Relaxed point defects in Cs3Bi2Cl9 (R3m)

Each is one defect in a periodic cell, named by the atoms that it adds and removes. Nearby atoms may have rearranged, and its site needn't be the most stable one. Unless it was free, the lattice is the bulk crystal's, which may come from another functional.

S in place of one Cl atom (Bi8Cl35Cs12S, charge -1), loosely relaxed in r2SCAN+rVV10:
56
Lattice="-7.4629 -4.3087 9.3646 0 8.6174 9.3646 -7.4629 4.3087 -9.3646" pbc="T T T"
Cl -9.281 3.251 -6.226
Cl -5.638 3.26 -6.211
Cl -7.438 6.39 -6.191
Bi -7.569 8.674 -4.377
Bi -11.184 2.145 -4.347
Bi -3.722 2.151 -4.342
Cs -7.419 4.425 -3.11
Cl -12.996 3.185 -0.11
Cl -9.33 3.208 -0.107
Cl -5.589 3.219 -0.099
Cl -1.947 3.229 -0.06
Cl -7.484 6.498 -0.055
Cl -5.637 9.684 -0.053
Bi -7.469 4.303 1.295
Cs -11.271 2.198 3.115
Cs -3.687 2.194 3.106
Cl -5.568 5.431 3.138
Cl -11.184 8.559 3.142
Cs -7.466 8.62 3.103
Cl -3.738 8.56 3.145
Cl -9.284 -1.051 3.151
Cl -5.631 -1.051 3.155
Cl -7.457 2.098 3.151
S -1.786 5.348 3.199
Cl -12.999 5.403 3.172
Cl -9.366 5.415 3.154
Bi -7.456 4.298 5.022
Cl -3.703 0.117 6.227
Cs -3.696 6.436 6.223
Cl -11.157 0.092 6.261
Cl -12.866 3.115 6.282
Cl -9.379 3.146 6.271
Cl -5.505 3.157 6.262
Cl -2.021 3.174 6.304
Cs -11.273 6.36 6.255
Cl -7.46 6.572 6.258
Cl -9.224 9.62 6.252
Cl -5.687 9.633 6.264
Cs -7.423 -0.029 6.367
Cs -7.425 -4.204 9.299
Cs -3.808 2.062 9.299
Cs -11.195 2.151 9.268
Cl -7.504 2.22 9.308
Cl -9.318 5.377 9.266
Cl -5.613 5.37 9.263
Cl -1.842 5.363 9.293
Cl -11.182 8.626 9.266
Cs -7.463 8.613 9.274
Cl -3.73 8.632 9.266
Bi -11.193 6.464 10.664
Bi -3.73 6.457 10.653
Bi -7.568 0.055 10.765
Cs -7.472 4.246 12.471
Cl -9.228 5.335 15.633
Cl -5.682 5.295 15.597
Cl -7.496 2.315 15.667

S in place of one Cl atom (Bi8Cl35Cs12S, charge +1), loosely relaxed in r2SCAN+rVV10:
56
Lattice="-7.4629 -4.3087 9.3646 0 8.6174 9.3646 -7.4629 4.3087 -9.3646" pbc="T T T"
Cl -5.656 3.242 -6.277
Cl -9.274 3.327 -6.143
Bi -3.693 2.117 -4.449
Bi -7.537 8.713 -4.259
Bi -11.134 2.207 -4.237
Cs -7.52 4.385 -3.115
Cl -9.391 3.199 -0.069
Cl -5.622 3.24 -0.149
Cl -7.514 6.507 -0.082
Cl -5.609 9.615 -0.107
Cl -3.721 0.092 -0.042
Cl -13.018 3.245 -0.018
Cl -9.27 9.76 0.001
Bi -7.503 4.317 1.275
Cl -9.251 -1.08 3.038
Cs -11.235 2.215 3.047
Cl -7.521 2.119 3.148
Cs -3.927 2.115 3.139
Cl -9.416 5.406 3.134
Cl -2.641 7.197 3.092
Cs -7.586 8.611 3.109
Cl -0.397 2.327 3.167
S -2.12 5.222 3.17
Cl -13.104 5.477 3.193
Cl -5.658 5.52 3.15
Cl -11.112 8.627 3.215
Cl -5.602 -1.003 3.257
Bi -7.503 4.324 5.022
Cl -11.226 -0.006 6.079
Cl -12.972 3.099 6.167
Cl -9.46 3.124 6.226
Cs -11.218 6.43 6.207
Cl -5.586 9.553 6.164
Cs -7.386 0.052 6.268
Cl -3.709 0.176 6.332
Cl -5.535 3.215 6.276
Cl -7.51 6.585 6.273
Cl -9.169 9.671 6.335
Cl -1.983 3.262 6.414
Cs -3.792 6.375 6.458
Cl -9.316 -0.96 9.119
Cs -11.27 2.07 9.066
Cl -9.345 5.399 9.188
Cs -7.52 -4.2 9.327
Cs -3.756 2.191 9.347
Cl -7.514 2.345 9.334
Cs -7.428 8.638 9.286
Cl -5.6 5.431 9.368
Cl -11.241 8.505 9.363
Bi -7.508 0.123 10.622
Bi -11.195 6.375 10.631
Bi -3.694 6.545 10.73
Cs -7.114 4.468 12.551
Cl -7.538 2.399 15.65
Cl -9.203 5.421 15.568
Cl -5.605 5.343 15.75

S in place of one Cl atom (Bi8Cl35Cs12S, charge +3), loosely relaxed in r2SCAN+rVV10:
56
Lattice="-7.4629 -4.3087 9.3646 0 8.6174 9.3646 -7.4629 4.3087 -9.3646" pbc="T T T"
Cl -5.633 3.296 -6.266
Cl -7.698 6.55 -6.305
Cl -9.262 3.264 -6.078
Bi -3.707 2.217 -4.395
Bi -11.131 2.168 -4.147
Cs -7.495 4.319 -3.126
Cl -5.626 3.208 -0.163
Cl -7.418 6.493 -0.075
Cl -3.716 0.043 0.041
Cl -9.338 3.291 0.006
Cl -9.279 9.685 0.027
Bi -7.421 4.316 1.268
Cs -11.232 2.207 3.006
Cl -5.188 5.138 3.045
S -2.595 5.284 3.022
Cl -9.243 -1.08 3.076
Cl -7.489 2.118 3.072
Cl -9.307 5.446 3.085
Cl -13.187 5.491 3.072
Cs -7.574 8.725 3.149
Cs -3.822 1.866 3.204
Cl -5.579 -1.037 3.318
Cl -11.107 8.582 3.296
Bi -7.424 4.305 4.951
Bi -0.151 4.393 4.969
Cl -11.216 0.113 6.129
Cl -9.406 3.243 6.101
Cl -13.098 3.288 6.061
Cs -7.425 0.007 6.243
Cs -11.185 6.507 6.229
Cl -7.393 6.551 6.163
Cl -5.607 9.62 6.189
Cl -5.57 3.162 6.277
Cl -1.986 3.225 6.281
Cl -9.169 9.641 6.435
Cl -3.703 0.124 6.454
Cs -3.787 6.464 6.603
Cs -11.301 2.203 8.908
Cl -9.424 -1.006 9.22
Cl -13.078 5.393 9.235
Cl -9.353 5.422 9.172
Cl -7.648 2.286 9.312
Cs -7.394 8.57 9.317
Cs -0.066 8.627 9.337
Cl -5.76 -0.919 9.415
Cs -3.743 2.236 9.38
Cl -5.61 5.37 9.432
Cl -11.205 8.587 9.38
Bi -11.192 6.445 10.621
Bi -7.671 0.137 10.653
Bi -3.69 6.472 10.788
Cl -10.056 2.966 12.368
Cs -7.088 4.552 12.64
Cl -7.6 2.32 15.552
Cl -9.248 5.417 15.612
Cl -5.631 5.361 15.849

S in place of one Cl atom (Bi8Cl35Cs12S, charge +2, atomic moments summing to 0.8 μB), loosely relaxed in r2SCAN+rVV10:
56
Lattice="-7.4629 -4.3087 9.3646 0 8.6174 9.3646 -7.4629 4.3087 -9.3646" pbc="T T T"
Cl -5.653 3.288 -6.27
Cl -9.279 3.326 -6.136
Bi -3.709 2.155 -4.426
Bi -7.514 8.696 -4.304
Bi -11.14 2.211 -4.22
Cs -7.517 4.33 -3.1
Cl -5.625 3.227 -0.122
Cl -7.503 6.501 -0.084
Cs -0.061 0.041 -0.041
Cl -3.722 0.085 -0.026
Cl -9.418 3.225 -0.042
Cl -9.282 9.74 -0.013
Bi -7.505 4.316 1.283
Cl -2.575 7.158 3.037
Cl -9.254 -1.062 3.059
Cs -3.947 2.034 3.129
Cl -7.525 2.119 3.132
Cs -11.185 2.18 3.055
Cl -0.389 2.31 3.091
S -2.19 5.181 3.104
Cl -9.399 5.419 3.136
Cl -5.555 5.37 3.15
Cl -13.108 5.463 3.111
Cs -7.592 8.632 3.115
Cl -11.118 8.623 3.233
Cl -5.596 -1.001 3.255
Bi -7.5 4.311 5.024
Cl -11.218 0.022 6.129
Cl -12.998 3.154 6.137
Cs -7.402 0.04 6.225
Cl -9.466 3.149 6.228
Cs -11.175 6.483 6.225
Cl -5.613 9.586 6.173
Cl -5.551 3.193 6.292
Cl -1.963 3.271 6.336
Cl -7.488 6.578 6.251
Cl -3.717 0.176 6.359
Cl -9.183 9.673 6.357
Cs -3.82 6.413 6.504
Cs -11.315 2.099 9.04
Cl -9.295 -0.961 9.144
Cl -13.076 5.344 9.248
Cl -9.337 5.384 9.227
Cs -3.721 2.232 9.345
Cs -7.422 8.624 9.292
Cl -5.61 -1.004 9.413
Cl -7.515 2.324 9.366
Cl -5.604 5.417 9.386
Cl -11.22 8.528 9.355
Bi -7.536 0.129 10.642
Bi -11.201 6.406 10.637
Bi -3.691 6.533 10.739
Cs -7.096 4.539 12.553
Cl -7.523 2.366 15.576
Cl -9.226 5.407 15.58
Cl -5.621 5.382 15.784
